Relaxed structures: P6222 NbSi2(10-10) on R3m Ga3PO7(11-20)

3 cells of NbSi2(10-10) on 3 of Ga3PO7(11-20), with [0001] along [0001]; the film is strained by +2.4% and −4.8% in the plane and +0.3% along its normal. The learned potential PET-MAD placed the film on the substrate, for up to three pairs of terminations. DFT then relaxed up to 6 Å on each side of the interface, with the rest of the substrate held and the rest of the film rigid, and the same atoms of each slab alone.

The interface (45 Ga, 27 Nb, 105 O, 15 P and 54 Si atoms), relaxed in r2SCAN+rVV10:
246
Lattice="2.9771 6.041 0 -12.2581 6.041 0 0 0 44.8" pbc="T T F"
O -6.912 5.592 6.573
O -1.834 5.592 6.573
O -9.013 11.633 6.573
O -2.55 2.172 6.893
O -9.729 8.213 6.893
O -4.651 8.213 6.893
Ga -0.999 0.81 7.049
Ga -8.178 6.851 7.049
Ga -3.1 6.851 7.049
O -4.5 3.773 7.341
O 0.578 3.773 7.341
O -6.602 9.814 7.341
P -3.646 2.618 7.903
Ga -5.679 5.201 7.902
Ga -0.601 5.201 7.902
P -10.825 8.659 7.903
P -5.747 8.659 7.903
Ga -7.78 11.242 7.902
O 0.347 1.507 8.195
O -6.832 7.548 8.195
O -1.754 7.548 8.195
O -9.196 6.177 8.416
O -4.117 6.177 8.416
O 0.961 6.177 8.416
O -3.069 2.864 9.296
O -10.249 8.905 9.296
O -5.17 8.905 9.296
O -6.615 5.067 9.586
O -1.537 5.067 9.586
O -8.716 11.108 9.586
Ga -7.94 6.41 9.807
Ga -2.862 6.41 9.807
Ga 2.216 6.41 9.807
Ga -6.938 3.46 10.573
Ga -1.86 3.46 10.573
Ga -9.039 9.501 10.573
O -0.625 2.02 10.668
O -7.805 8.061 10.668
O -2.726 8.061 10.668
O -9.081 5.498 10.935
O -4.002 5.498 10.935
O 1.076 5.498 10.935
Ga -4.533 2.241 12.14
Ga 0.545 2.241 12.14
O -2.912 3.157 12.14
O -5.603 4.089 12.14
O -0.524 4.089 12.14
P -9.985 5.502 12.14
P -4.906 5.502 12.14
P 0.172 5.502 12.14
O -11.116 6.506 12.14
O -6.038 6.506 12.14
O -0.959 6.506 12.14
Ga -6.634 8.282 12.14
O -10.092 9.198 12.14
O -5.013 9.198 12.14
O -7.704 10.13 12.14
O -9.153 5.539 13.403
O -4.075 5.539 13.403
O 1.004 5.539 13.403
O -0.585 2.01 13.638
O -7.764 8.051 13.638
O -2.686 8.051 13.638
Ga -6.923 3.419 13.678
Ga -1.845 3.419 13.678
Ga -9.024 9.46 13.678
Ga -0.794 0.398 14.547
Ga -7.974 6.439 14.547
Ga -2.895 6.439 14.547
O -6.714 5.03 14.587
O -1.635 5.03 14.587
O -8.815 11.071 14.587
O -3.024 2.518 14.821
O -10.204 8.559 14.821
O -5.126 8.559 14.821
O 0.526 1.068 16.085
P -3.856 2.481 16.085
P 1.223 2.481 16.085
O -4.987 3.486 16.085
O 0.091 3.486 16.085
Ga -10.662 5.261 16.085
Ga -5.584 5.261 16.085
Ga -0.505 5.261 16.085
O -9.041 6.177 16.085
O -3.963 6.177 16.085
O 1.116 6.177 16.085
O -6.653 7.109 16.085
O -1.575 7.109 16.085
P -5.957 8.522 16.085
O -7.088 9.527 16.085
O -3.024 2.518 17.348
O -10.204 8.559 17.348
O -5.126 8.559 17.348
Ga -0.794 0.398 17.623
O -6.714 5.03 17.583
O -1.635 5.03 17.583
Ga -7.974 6.439 17.623
Ga -2.895 6.439 17.623
O -8.815 11.071 17.583
O -0.585 2.01 18.532
Ga -6.923 3.419 18.492
Ga -1.845 3.419 18.492
O -7.764 8.051 18.532
O -2.686 8.051 18.532
Ga -9.024 9.46 18.492
O -9.153 5.539 18.766
O -4.075 5.539 18.766
O 1.004 5.539 18.766
Ga -4.533 2.241 20.03
Ga 0.545 2.241 20.03
O -2.912 3.157 20.03
O -5.603 4.089 20.03
O -0.524 4.089 20.03
P -9.985 5.502 20.03
P -4.906 5.502 20.03
P 0.172 5.502 20.03
O -11.116 6.506 20.03
O -6.038 6.506 20.03
O -0.959 6.506 20.03
Ga -6.634 8.282 20.03
O -10.092 9.198 20.03
O -5.013 9.198 20.03
O -7.704 10.13 20.03
O -4.05 5.53 21.275
O 1.029 5.541 21.27
O -9.13 5.572 21.298
O -0.61 2.03 21.542
O -7.768 8.04 21.519
O -2.638 8.056 21.521
Ga -6.9 3.409 21.55
Ga -1.893 3.413 21.586
Ga -9.048 9.412 21.592
O -8.764 11.066 22.341
Ga -0.75 0.375 22.407
Ga -2.866 6.434 22.383
O -1.59 5.024 22.474
Ga -7.875 6.459 22.474
O -6.687 4.971 22.574
O -4.983 8.377 22.604
O -3.264 2.823 22.759
O -10.035 8.757 23.062
Ga -10.519 5.238 23.715
O -11.668 7.046 23.82
O -6.823 9.573 23.81
O -3.915 6.009 23.89
O 1.112 5.984 23.857
P -5.735 8.526 23.934
Ga -0.5 5.099 23.985
O -8.958 6.22 23.959
O -6.509 7.154 24.015
O -1.636 7.161 23.98
P -3.88 2.52 24.109
Ga -5.606 5.32 24.067
P -11.047 8.432 24.139
O 0.035 3.345 24.184
O -4.997 3.504 24.547
O -4.769 8.743 25.085
O -2.834 2.361 25.181
O -8.6 11.024 25.255
Ga -2.903 6.453 25.362
O -1.637 4.993 25.496
Ga 2.085 6.004 25.491
O -10.377 8.333 25.538
O -6.479 5.366 25.772
Ga -8.237 6.456 25.768
Nb -6.398 3.33 26.757
Nb -10.476 5.304 26.868
Nb -2.11 1.743 27.007
Si -1.692 4.332 27.113
Si -10.377 8.019 27.303
Si -7.269 8.907 27.382
Si -6.161 5.748 27.521
Si 0.91 5.215 27.558
Si -3.239 6.941 27.575
Si -8.327 4.341 28.046
Si -4.361 2.361 28.113
Si -0.044 0.52 28.168
Nb -8.283 6.935 28.728
Nb -0.085 3.007 28.833
Nb -4.133 4.858 28.799
Nb -9.347 9.959 28.841
Nb -1.101 6.011 28.937
Nb -5.233 7.884 28.857
Si -6.212 3.411 29.611
Si -10.282 5.437 29.622
Si -2.083 1.506 29.688
Si -10.261 7.937 30.241
Si -7.326 8.952 30.224
Si -2.084 3.95 30.286
Si 0.884 4.985 30.307
Si -6.177 5.884 30.261
Si -3.219 6.938 30.293
Nb -8.243 4.423 30.916
Nb -0.046 0.435 30.956
Nb -4.154 2.43 30.959
Si -8.277 6.977 31.537
Si -9.278 9.953 31.545
Si -0.109 2.967 31.566
Si -4.201 4.951 31.556
Si -1.093 5.949 31.602
Si -5.204 7.926 31.555
Si -2.094 1.424 32.296
Si -6.196 3.426 32.281
Si -10.261 5.439 32.276
Nb -2.12 3.946 33.006
Nb 0.901 4.926 33.005
Nb -6.207 5.96 33.006
Nb -3.185 6.94 33.005
Nb -10.293 7.973 33.006
Nb -7.271 8.953 33.005
Si -0.056 0.407 33.764
Si -4.142 2.421 33.764
Si -8.228 4.435 33.764
Si -0.056 2.892 34.421
Si -4.142 4.906 34.421
Si -1.161 5.977 34.417
Si -8.228 6.92 34.421
Si -5.247 7.99 34.417
Si -9.333 10.004 34.417
Nb -2.099 1.415 35.056
Nb -6.185 3.429 35.056
Nb -10.271 5.443 35.056
Si -2.176 3.977 35.692
Si 0.963 4.893 35.69
Si -6.262 5.991 35.692
Si -3.123 6.907 35.69
Si -10.348 8.005 35.692
Si -7.209 8.92 35.69
Si -0.055 0.408 36.488
Si -4.141 2.421 36.488
Si -8.227 4.435 36.488
Nb -0.107 2.968 37.123
Nb -4.193 4.982 37.123
Nb -1.103 5.903 37.124
Nb -8.28 6.996 37.123
Nb -5.189 7.916 37.124
Nb -9.275 9.93 37.124
Si -2.097 1.417 37.799
Si -6.183 3.431 37.799
Si -10.269 5.444 37.799
Si -2.347 3.778 38.295
Si 1.138 5.099 38.297
Si -6.433 5.791 38.295
Si -2.948 7.113 38.297
Si -10.519 7.805 38.295
Si -7.034 9.127 38.297

The strained slab of P6222 NbSi2(10-10) alone (27 Nb and 54 Si atoms), relaxed in r2SCAN+rVV10:
81
Lattice="2.9771 6.041 0 -12.2581 6.041 0 0 0 25.6" pbc="T T F"
Nb -2.053 1.393 7.139
Nb -6.139 3.406 7.139
Nb -10.226 5.42 7.139
Si -2.077 3.828 7.615
Si 0.949 4.998 7.614
Si -6.163 5.842 7.615
Si -3.137 7.012 7.614
Si -10.249 7.855 7.615
Si -7.223 9.026 7.614
Si -0.01 0.386 8.278
Si -4.096 2.399 8.278
Si -8.182 4.413 8.277
Nb -0.028 2.907 8.996
Nb -4.115 4.921 8.996
Nb -1.1 5.919 8.995
Nb -8.201 6.935 8.996
Nb -5.186 7.933 8.995
Nb -9.272 9.947 8.995
Si -2.053 1.393 9.789
Si -6.139 3.406 9.789
Si -10.225 5.42 9.789
Si -2.042 3.883 10.412
Si 0.914 4.943 10.412
Si -6.128 5.897 10.412
Si -3.172 6.957 10.411
Si -10.214 7.911 10.412
Si -7.258 8.97 10.411
Nb -0.01 0.386 11.108
Nb -4.096 2.4 11.108
Nb -8.182 4.413 11.108
Si -0.06 2.933 11.723
Si -4.146 4.947 11.723
Si -1.069 5.893 11.723
Si -8.232 6.96 11.723
Si -5.154 7.907 11.723
Si -9.241 9.921 11.723
Si -2.053 1.393 12.446
Si -6.139 3.407 12.447
Si -10.225 5.42 12.447
Nb -2.075 3.924 13.168
Nb 0.947 4.903 13.168
Nb -6.161 5.937 13.168
Nb -3.139 6.917 13.168
Nb -10.247 7.951 13.168
Nb -7.225 8.931 13.168
Si -0.01 0.385 13.927
Si -4.096 2.399 13.927
Si -8.182 4.412 13.927
Si -0.01 2.87 14.584
Si -4.096 4.884 14.584
Si -1.115 5.954 14.58
Si -8.183 6.897 14.584
Si -5.201 7.968 14.58
Si -9.287 9.981 14.58
Nb -2.054 1.393 15.219
Nb -6.14 3.407 15.219
Nb -10.226 5.42 15.219
Si -2.131 3.955 15.855
Si 1.008 4.87 15.852
Si -6.217 5.969 15.855
Si -3.078 6.884 15.852
Si -10.303 7.982 15.855
Si -7.164 8.898 15.852
Si -0.01 0.385 16.65
Si -4.096 2.399 16.65
Si -8.182 4.412 16.65
Nb -0.062 2.946 17.286
Nb -4.148 4.96 17.286
Nb -1.057 5.88 17.286
Nb -8.234 6.973 17.286
Nb -5.143 7.894 17.286
Nb -9.229 9.908 17.286
Si -2.051 1.395 17.961
Si -6.138 3.408 17.961
Si -10.224 5.422 17.961
Si -2.301 3.755 18.457
Si 1.183 5.077 18.46
Si -6.387 5.769 18.457
Si -2.903 7.091 18.46
Si -10.473 7.783 18.457
Si -6.989 9.104 18.46

The interface (45 Ga, 27 Nb, 105 O, 15 P and 54 Si atoms), relaxed in r2SCAN+rVV10:
246
Lattice="2.9771 6.041 0 -12.2581 6.041 0 0 0 46.08" pbc="T T F"
O -6.215 5.158 7.129
O -1.137 5.158 7.129
O -8.316 11.199 7.129
O -3.241 2.683 7.473
Ga -6.81 3.605 7.534
Ga -1.731 3.605 7.534
O -10.421 8.724 7.473
O -5.342 8.724 7.473
Ga -8.911 9.646 7.534
O -5.353 3.301 8.723
O -0.274 3.301 8.723
O -7.454 9.342 8.723
P -4.025 2.513 8.824
P 1.054 2.513 8.824
Ga -10.577 5.542 8.825
Ga -5.498 5.542 8.825
Ga -0.42 5.542 8.825
O -8.943 6.174 8.85
O -3.864 6.174 8.85
O 1.214 6.174 8.85
P -6.126 8.554 8.824
O -11.637 7.12 8.95
O -6.559 7.12 8.95
O -1.481 7.12 8.95
O -3.169 2.976 9.966
O -10.349 9.017 9.966
O -5.271 9.017 9.966
O -6.618 5.052 10.316
O -1.54 5.052 10.316
Ga -7.96 6.404 10.339
Ga -2.882 6.404 10.339
Ga 2.196 6.404 10.339
O -8.719 11.093 10.316
O -0.617 2.017 11.273
Ga -6.904 3.471 11.251
Ga -1.825 3.471 11.251
O -7.797 8.058 11.273
O -2.719 8.058 11.273
Ga -9.005 9.512 11.251
O -9.111 5.531 11.546
O -4.033 5.531 11.546
O 1.045 5.531 11.546
Ga -4.533 2.241 12.775
Ga 0.545 2.241 12.775
O -2.912 3.157 12.775
O -5.603 4.089 12.775
O -0.524 4.089 12.775
P -9.985 5.502 12.775
P -4.906 5.502 12.775
P 0.172 5.502 12.775
O -11.116 6.506 12.775
O -6.038 6.506 12.775
O -0.959 6.506 12.775
Ga -6.634 8.282 12.775
O -10.092 9.198 12.775
O -5.013 9.198 12.775
O -7.704 10.13 12.775
O -9.153 5.539 14.039
O -4.075 5.539 14.039
O 1.004 5.539 14.039
O -0.585 2.01 14.273
Ga -6.923 3.419 14.313
Ga -1.845 3.419 14.313
O -7.764 8.051 14.273
O -2.686 8.051 14.273
Ga -9.024 9.46 14.313
Ga -0.794 0.398 15.182
O -6.714 5.03 15.222
O -1.635 5.03 15.222
Ga -7.974 6.439 15.182
Ga -2.895 6.439 15.182
O -8.815 11.071 15.222
O -3.024 2.518 15.457
O -10.204 8.559 15.457
O -5.126 8.559 15.457
O 0.526 1.068 16.72
P -3.856 2.481 16.72
P 1.223 2.481 16.72
O -4.987 3.486 16.72
O 0.091 3.486 16.72
Ga -10.662 5.261 16.72
Ga -5.584 5.261 16.72
Ga -0.505 5.261 16.72
O -9.041 6.177 16.72
O -3.963 6.177 16.72
O 1.116 6.177 16.72
O -6.653 7.109 16.72
O -1.575 7.109 16.72
P -5.957 8.522 16.72
O -7.088 9.527 16.72
O -3.024 2.518 17.984
O -10.204 8.559 17.984
O -5.126 8.559 17.984
O -6.714 5.03 18.218
O -1.635 5.03 18.218
O -8.815 11.071 18.218
Ga -0.794 0.398 18.258
Ga -7.974 6.439 18.258
Ga -2.895 6.439 18.258
Ga -6.923 3.419 19.127
Ga -1.845 3.419 19.127
Ga -9.024 9.46 19.127
O -0.585 2.01 19.167
O -7.764 8.051 19.167
O -2.686 8.051 19.167
O -9.153 5.539 19.402
O -4.075 5.539 19.402
O 1.004 5.539 19.402
Ga -4.533 2.241 20.665
Ga 0.545 2.241 20.665
O -2.912 3.157 20.665
O -5.603 4.089 20.665
O -0.524 4.089 20.665
P -9.985 5.502 20.665
P -4.906 5.502 20.665
P 0.172 5.502 20.665
O -11.116 6.506 20.665
O -6.038 6.506 20.665
O -0.959 6.506 20.665
Ga -6.634 8.282 20.665
O -10.092 9.198 20.665
O -5.013 9.198 20.665
O -7.704 10.13 20.665
O -9.122 5.521 21.91
O -4.065 5.499 21.924
O 1.008 5.553 21.924
O -0.591 2.038 22.186
Ga -6.886 3.492 22.178
Ga -1.824 3.467 22.18
O -7.8 8.038 22.188
O -2.713 8.052 22.176
Ga -9.021 9.5 22.185
O -8.789 11.13 23.038
Ga -0.831 0.422 23.143
O -3.168 2.522 23.121
Ga -8.018 6.418 23.145
Ga -2.974 6.447 23.084
O -6.689 5.066 23.184
O -1.634 5.099 23.168
O -5.212 8.667 23.23
O -10.372 8.893 23.344
P -3.704 2.697 24.523
O -5.042 3.534 24.547
Ga -10.666 5.471 24.48
P -5.971 8.536 24.507
P 1.181 2.515 24.628
Ga -0.438 5.437 24.574
Ga -5.499 5.48 24.63
O -9.033 6.157 24.622
O -3.917 6.362 24.623
O -11.686 7.152 24.561
O -7.247 9.425 24.567
O 1.19 6.133 24.656
O -6.537 7.135 24.725
O -0.037 3.453 24.898
O -1.232 7.361 25.029
O -2.701 3.369 25.411
O -5.085 8.992 25.719
O -10.145 8.603 25.843
O -8.644 10.903 26.01
Ga -8.371 9.009 26.141
Ga -3.125 8.987 26.178
O -1.231 5.316 26.301
O -6.219 4.886 26.384
Ga -1.203 3.437 26.609
Nb -1.707 7.021 27.219
Nb 2.518 5.465 27.535
Nb -5.818 9.574 27.67
Si -6.673 5.068 28.027
Si -2.986 2.713 28.268
Si 0.538 4.057 28.286
Si -7.708 8.125 28.313
Si -3.68 6.048 28.366
Si -10.901 6.993 28.368
Si -3.753 8.491 28.75
Si 0.324 6.431 28.861
Si -7.847 10.554 28.961
Nb -0.701 2.003 29.524
Nb -8.755 6.012 29.52
Nb -4.76 3.991 29.62
Nb -5.762 7.018 29.615
Nb -1.706 4.942 29.659
Nb -9.839 9.01 29.653
Si -1.757 7.474 30.323
Si 2.367 5.518 30.37
Si -5.777 9.554 30.387
Si -2.769 2.964 31.001
Si 0.384 3.955 31.021
Si -6.803 5.015 31.036
Si -3.711 5.972 31.02
Si -10.922 7.035 31.021
Si -7.772 8.002 31.053
Nb 0.304 6.491 31.667
Nb -3.77 8.503 31.686
Nb -7.857 10.548 31.698
Si -0.633 1.962 32.324
Si -4.706 3.971 32.323
Si -1.748 4.99 32.319
Si -8.783 5.996 32.304
Si -5.812 7.015 32.33
Si -9.905 9.033 32.332
Si 2.346 5.498 33.04
Si -1.729 7.501 33.018
Si -5.816 9.521 33.033
Nb -2.691 2.987 33.761
Nb 0.332 3.967 33.761
Nb -6.777 5.001 33.761
Nb -3.754 5.981 33.761
Nb -10.863 7.015 33.761
Nb -7.84 7.994 33.761
Si 0.308 6.496 34.52
Si -3.778 8.51 34.52
Si -7.864 10.524 34.52
Si -0.698 1.969 35.177
Si -4.784 3.983 35.177
Si -1.665 4.986 35.173
Si -8.87 5.997 35.177
Si -5.751 6.999 35.173
Si -9.837 9.013 35.173
Nb 2.353 5.49 35.812
Nb -1.734 7.504 35.812
Nb -5.819 9.518 35.812
Si -2.632 2.962 36.448
Si 0.268 3.996 36.445
Si -6.718 4.976 36.448
Si -3.818 6.01 36.445
Si -10.804 6.989 36.448
Si -7.904 8.023 36.445
Si 0.308 6.497 37.244
Si -3.778 8.511 37.244
Si -7.864 10.524 37.244
Nb -0.606 1.975 37.879
Nb -4.692 3.988 37.879
Nb -1.759 4.986 37.879
Nb -8.778 6.002 37.879
Nb -5.845 7 37.879
Nb -9.931 9.014 37.879
Si 2.353 5.493 38.555
Si -1.733 7.506 38.555
Si -5.82 9.52 38.555
Si -2.686 2.706 39.051
Si 0.325 4.26 39.053
Si -6.772 4.719 39.051
Si -3.761 6.274 39.053
Si -10.858 6.733 39.051
Si -7.847 8.287 39.053

The interface (45 Ga, 27 Nb, 105 O, 15 P and 54 Si atoms), relaxed in r2SCAN+rVV10:
246
Lattice="2.9771 6.041 0 -12.2581 6.041 0 0 0 46.08" pbc="T T F"
O -6.912 5.592 7.057
O -1.834 5.592 7.057
O -9.013 11.633 7.057
O -2.55 2.172 7.377
O -9.729 8.213 7.377
O -4.651 8.213 7.377
Ga -0.999 0.81 7.533
Ga -8.178 6.851 7.533
Ga -3.1 6.851 7.533
O -4.5 3.773 7.825
O 0.578 3.773 7.825
O -6.602 9.814 7.825
P -3.646 2.618 8.387
Ga -5.679 5.201 8.386
Ga -0.601 5.201 8.386
P -10.825 8.659 8.387
P -5.747 8.659 8.387
Ga -7.78 11.242 8.386
O 0.347 1.507 8.68
O -6.832 7.548 8.68
O -1.754 7.548 8.68
O -9.196 6.177 8.9
O -4.117 6.177 8.9
O 0.961 6.177 8.9
O -3.069 2.864 9.781
O -10.249 8.905 9.781
O -5.17 8.905 9.781
O -6.615 5.067 10.07
O -1.537 5.067 10.07
O -8.716 11.108 10.07
Ga -7.94 6.41 10.292
Ga -2.862 6.41 10.292
Ga 2.216 6.41 10.292
Ga -6.938 3.46 11.057
Ga -1.86 3.46 11.057
Ga -9.039 9.501 11.057
O -0.625 2.02 11.152
O -7.805 8.061 11.152
O -2.726 8.061 11.152
O -9.081 5.498 11.419
O -4.002 5.498 11.419
O 1.076 5.498 11.419
Ga -4.533 2.241 12.624
Ga 0.545 2.241 12.624
O -2.912 3.157 12.624
O -5.603 4.089 12.624
O -0.524 4.089 12.624
P -9.985 5.502 12.624
P -4.906 5.502 12.624
P 0.172 5.502 12.624
O -11.116 6.506 12.624
O -6.038 6.506 12.624
O -0.959 6.506 12.624
Ga -6.634 8.282 12.624
O -10.092 9.198 12.624
O -5.013 9.198 12.624
O -7.704 10.13 12.624
O -9.153 5.539 13.887
O -4.075 5.539 13.887
O 1.004 5.539 13.887
O -0.585 2.01 14.122
O -7.764 8.051 14.122
O -2.686 8.051 14.122
Ga -6.923 3.419 14.162
Ga -1.845 3.419 14.162
Ga -9.024 9.46 14.162
Ga -0.794 0.398 15.031
Ga -7.974 6.439 15.031
Ga -2.895 6.439 15.031
O -6.714 5.03 15.071
O -1.635 5.03 15.071
O -8.815 11.071 15.071
O -3.024 2.518 15.306
O -10.204 8.559 15.306
O -5.126 8.559 15.306
O 0.526 1.068 16.569
P -3.856 2.481 16.569
P 1.223 2.481 16.569
O -4.987 3.486 16.569
O 0.091 3.486 16.569
Ga -10.662 5.261 16.569
Ga -5.584 5.261 16.569
Ga -0.505 5.261 16.569
O -9.041 6.177 16.569
O -3.963 6.177 16.569
O 1.116 6.177 16.569
O -6.653 7.109 16.569
O -1.575 7.109 16.569
P -5.957 8.522 16.569
O -7.088 9.527 16.569
O -3.024 2.518 17.832
O -10.204 8.559 17.832
O -5.126 8.559 17.832
Ga -0.794 0.398 18.107
O -6.714 5.03 18.067
O -1.635 5.03 18.067
Ga -7.974 6.439 18.107
Ga -2.895 6.439 18.107
O -8.815 11.071 18.067
O -0.585 2.01 19.016
Ga -6.923 3.419 18.976
Ga -1.845 3.419 18.976
O -7.764 8.051 19.016
O -2.686 8.051 19.016
Ga -9.024 9.46 18.976
O -9.153 5.539 19.25
O -4.075 5.539 19.25
O 1.004 5.539 19.25
Ga -4.533 2.241 20.514
Ga 0.545 2.241 20.514
O -2.912 3.157 20.514
O -5.603 4.089 20.514
O -0.524 4.089 20.514
P -9.985 5.502 20.514
P -4.906 5.502 20.514
P 0.172 5.502 20.514
O -11.116 6.506 20.514
O -6.038 6.506 20.514
O -0.959 6.506 20.514
Ga -6.634 8.282 20.514
O -10.092 9.198 20.514
O -5.013 9.198 20.514
O -7.704 10.13 20.514
O -9.152 5.538 21.764
O -4.062 5.562 21.772
O 1.014 5.562 21.782
O -2.735 7.985 21.913
O -0.557 2.011 22.012
O -7.743 8.094 22.018
Ga -6.891 3.429 22.053
Ga -1.841 3.393 22.082
Ga -9.038 9.463 22.055
Ga -7.97 6.468 22.842
O -6.732 5.1 22.852
Ga -2.875 6.455 22.926
O -8.774 11.06 22.923
Ga -0.738 0.405 22.952
O -1.61 5.043 22.97
O -4.996 8.544 23.293
O -10.044 8.655 23.415
O -2.651 2.506 23.564
O -4.826 3.661 23.593
P -3.943 2.698 24.346
Ga -5.481 5.265 24.278
O -9.011 6.113 24.333
Ga -0.421 5.128 24.384
O 1.168 6.026 24.449
O -11.633 7.04 24.389
O -1.67 7.362 24.441
Ga -7.657 11.276 24.409
O 0.059 3.365 24.517
O -3.846 6.129 24.5
O -6.626 7.11 24.462
P -5.878 8.481 24.524
P -11.014 8.457 24.56
O -6.924 9.551 24.614
O -3.735 3.229 25.787
O -6.362 4.825 25.786
Ga -7.809 5.95 25.759
O -4.979 8.432 25.781
O -10.293 8.528 25.925
O -8.741 10.981 25.915
O -1.244 5.412 26.012
Ga -2.839 6.683 26.024
Ga 1.98 6.137 26.144
Si -4.495 3.351 27.379
Si -4.816 8.299 27.491
Si -8.622 10.349 27.499
Si -0.672 5.736 27.593
Si -0.556 1.782 27.681
Si -10.612 8.79 27.677
Si -8.768 5.722 27.791
Si -2.825 4.786 28.387
Si -6.665 6.915 28.36
Nb -2.638 7.369 28.632
Nb -6.681 4.341 28.828
Nb 1.488 5.31 28.815
Nb -6.693 9.477 28.934
Nb -2.657 2.271 28.974
Nb -10.816 6.428 29.011
Si -0.601 3.848 29.53
Si -4.695 5.899 29.626
Si -8.748 7.906 29.567
Si -0.609 1.349 30.297
Si -4.712 3.351 30.298
Si -0.573 6.335 30.314
Si -4.613 8.395 30.294
Si -8.749 10.364 30.305
Si -8.762 5.439 30.361
Nb -2.632 4.848 30.993
Nb -6.692 6.905 31.023
Nb -10.809 8.907 30.968
Si -2.572 2.314 31.606
Si -6.649 4.349 31.592
Si 1.409 5.391 31.607
Si -10.743 6.368 31.634
Si -2.674 7.39 31.626
Si -6.762 9.446 31.597
Si -0.582 3.856 32.302
Si -4.663 5.868 32.307
Si -8.756 7.894 32.299
Nb -0.559 1.326 33.047
Nb -4.645 3.34 33.047
Nb -8.731 5.354 33.047
Nb -0.604 6.387 33.047
Nb -4.689 8.401 33.047
Nb -8.776 10.415 33.047
Si -2.624 4.863 33.797
Si -6.71 6.877 33.797
Si -10.796 8.89 33.797
Si -2.636 2.367 34.476
Si -6.722 4.38 34.476
Si 1.476 5.344 34.481
Si -10.808 6.394 34.476
Si -2.61 7.358 34.481
Si -6.696 9.371 34.481
Nb -0.582 3.857 35.097
Nb -4.668 5.871 35.097
Nb -8.754 7.884 35.097
Si -0.512 1.328 35.778
Si -4.598 3.342 35.778
Si -8.684 5.356 35.778
Si -0.645 6.381 35.786
Si -4.731 8.395 35.786
Si -8.817 10.409 35.786
Si -2.625 4.865 36.419
Si -6.711 6.878 36.419
Si -10.797 8.892 36.419
Nb -2.609 2.329 37.174
Nb -6.695 4.343 37.174
Nb 1.451 5.387 37.178
Nb -10.781 6.357 37.174
Nb -2.635 7.401 37.178
Nb -6.721 9.415 37.178
Si -0.58 3.855 37.929
Si -4.666 5.869 37.929
Si -8.752 7.882 37.929
Si -0.494 1.356 38.627
Si -4.581 3.37 38.627
Si -8.667 5.383 38.627
Si -0.659 6.363 38.634
Si -4.745 8.377 38.634
Si -8.831 10.391 38.634
Nb -2.622 4.868 39.069
Nb -6.708 6.882 39.069
Nb -10.794 8.895 39.069

The strained slab of P6222 NbSi2(10-10) alone (27 Nb and 54 Si atoms), relaxed in r2SCAN+rVV10:
81
Lattice="2.9771 6.041 0 -12.2581 6.041 0 0 0 25.6" pbc="T T F"
Si -0.461 1.628 7.09
Si -4.547 3.641 7.089
Si -8.633 5.655 7.09
Si -0.559 6.131 7.091
Si -4.645 8.145 7.09
Si -8.73 10.159 7.09
Si -2.554 4.886 7.671
Si -6.639 6.9 7.67
Si -10.725 8.914 7.67
Nb -2.564 2.366 8.272
Nb -6.65 4.38 8.272
Nb 1.544 5.393 8.273
Nb -10.736 6.394 8.272
Nb -2.542 7.406 8.273
Nb -6.628 9.42 8.273
Si -0.51 3.88 8.98
Si -4.596 5.893 8.981
Si -8.682 7.907 8.981
Si -0.525 1.392 9.685
Si -4.611 3.406 9.685
Si -8.697 5.42 9.685
Si -0.494 6.368 9.686
Si -4.579 8.381 9.686
Si -8.665 10.395 9.686
Nb -2.553 4.887 10.399
Nb -6.639 6.9 10.399
Nb -10.725 8.914 10.399
Si -2.497 2.349 10.987
Si -6.583 4.362 10.986
Si 1.479 5.41 10.988
Si -10.669 6.376 10.987
Si -2.607 7.424 10.988
Si -6.693 9.438 10.988
Si -0.509 3.88 11.701
Si -4.595 5.894 11.701
Si -8.681 7.907 11.701
Nb -0.486 1.349 12.436
Nb -4.572 3.363 12.436
Nb -8.658 5.377 12.436
Nb -0.531 6.41 12.437
Nb -4.617 8.424 12.437
Nb -8.703 10.438 12.437
Si -2.552 4.886 13.187
Si -6.638 6.9 13.187
Si -10.724 8.913 13.187
Si -2.564 2.39 13.866
Si -6.65 4.403 13.866
Si 1.549 5.367 13.871
Si -10.736 6.417 13.866
Si -2.538 7.38 13.871
Si -6.623 9.394 13.871
Nb -0.509 3.88 14.486
Nb -4.595 5.893 14.486
Nb -8.682 7.907 14.486
Si -0.44 1.351 15.167
Si -4.526 3.365 15.167
Si -8.612 5.379 15.167
Si -0.573 6.404 15.175
Si -4.659 8.418 15.175
Si -8.745 10.432 15.175
Si -2.553 4.887 15.809
Si -6.639 6.901 15.809
Si -10.725 8.915 15.809
Nb -2.537 2.352 16.564
Nb -6.623 4.366 16.564
Nb 1.524 5.41 16.568
Nb -10.709 6.379 16.564
Nb -2.562 7.424 16.568
Nb -6.648 9.438 16.568
Si -0.508 3.878 17.318
Si -4.594 5.891 17.318
Si -8.68 7.905 17.318
Si -0.422 1.379 18.016
Si -4.508 3.393 18.016
Si -8.594 5.406 18.016
Si -0.586 6.386 18.023
Si -4.672 8.4 18.023
Si -8.758 10.414 18.023
Nb -2.55 4.891 18.459
Nb -6.636 6.905 18.459
Nb -10.722 8.918 18.459
